Relaxed structures from a DFT study of gaseous MoF5(NHMe); name: pentafluoro(methylamido)molybdenum

They can include metastable forms and fragments. An ion may have rearranged or come apart. Learned potentials proposed many of the starting structures.

The neutral form of MoF5(NHMe) (1 C, 5 F, 4 H, 1 Mo and 1 N atoms, singlet), relaxed in ωB97X-D3(BJ):
12
pbc="F F F"
Mo 0.291 -0.092 -1.251
F -0.504 1.492 -0.783
F -1.276 -0.882 -1.831
F 1.027 -1.769 -1.297
F 0.384 0.577 -2.978
F 2.019 0.548 -1.112
C -0.491 0.33 1.722
N 0.044 -0.421 0.605
H -1.31 -0.229 2.185
H -0.86 1.292 1.379
H 0.291 0.488 2.471
H 0.385 -1.335 0.89

The cation of MoF5(NHMe) (1 C, 5 F, 4 H, 1 Mo and 1 N atoms, charge +1, doublet), relaxed in ωB97X-D3(BJ):
12
pbc="F F F"
Mo 0.316 1.412 -0.275
F -0.254 1.924 1.35
F 0.511 3.016 -1.013
F 0.833 0.413 -1.677
F 1.966 1.231 0.414
F -1.391 1.118 -0.756
C -0.5 -1.719 0.029
N 0.066 -0.559 0.627
H 0.242 -2.533 0.056
H -1.342 -2.067 0.648
H -0.824 -1.531 -0.992
H 0.377 -0.704 1.59

The anion of MoF5(NHMe) (1 C, 5 F, 4 H, 1 Mo and 1 N atoms, charge -1, doublet), relaxed in ωB97X-D3(BJ):
12
pbc="F F F"
Mo -1.041 0.485 0.505
F -2.284 0.458 -0.954
F 0.299 0.473 1.874
F -1.642 -1.197 1.084
F -0.626 2.278 0.137
F -2.383 1.201 1.728
C 1.607 -0.675 -0.535
N 0.241 -0.25 -0.736
H 1.902 -0.454 0.49
H 2.297 -0.154 -1.214
H 1.723 -1.755 -0.701
H -0.092 -0.412 -1.679

The neutral form of MoF4(NHMe) (1 C, 4 F, 4 H, 1 Mo and 1 N atoms, doublet), relaxed in ωB97X-D3(BJ):
11
pbc="F F F"
Mo 1.152 0.249 0.744
F 1.286 1.398 -0.743
F 1.01 -0.904 2.228
F 0.911 1.695 1.839
F 2.56 -0.735 0.109
C -1.245 -0.097 -1.041
N -0.467 -0.427 0.149
H -0.74 0.688 -1.599
H -2.239 0.251 -0.75
H -1.347 -0.98 -1.677
H -0.881 -1.14 0.742

The cation of MoF4(NHMe) (1 C, 4 F, 4 H, 1 Mo and 1 N atoms, charge +1, singlet), relaxed in ωB97X-D3(BJ):
11
pbc="F F F"
Mo 1.021 0.277 0.764
F 2.126 -0.457 -0.455
F 0.745 1.292 2.224
F 1.271 1.805 -0.156
F 1.601 -0.966 1.927
C -1.125 -0.261 -1.136
N -0.624 -0.28 0.259
H -0.364 0.151 -1.798
H -2.019 0.364 -1.166
H -1.356 -1.286 -1.428
H -1.274 -0.64 0.964

The anion of MoF4(NHMe) (1 C, 4 F, 4 H, 1 Mo and 1 N atoms, charge -1, triplet), relaxed in ωB97X-D3(BJ):
11
pbc="F F F"
Mo 1.169 -0.263 -0.696
F 1.109 -0.006 -2.579
F 2.487 -1.277 0.225
F 2.251 1.399 -0.471
F 0.045 -1.902 -0.89
C -1.473 0.09 0.767
N -0.178 0.587 0.352
H -2.291 0.719 0.388
H -1.56 0.047 1.862
H -1.601 -0.917 0.372
H 0.043 1.523 0.669
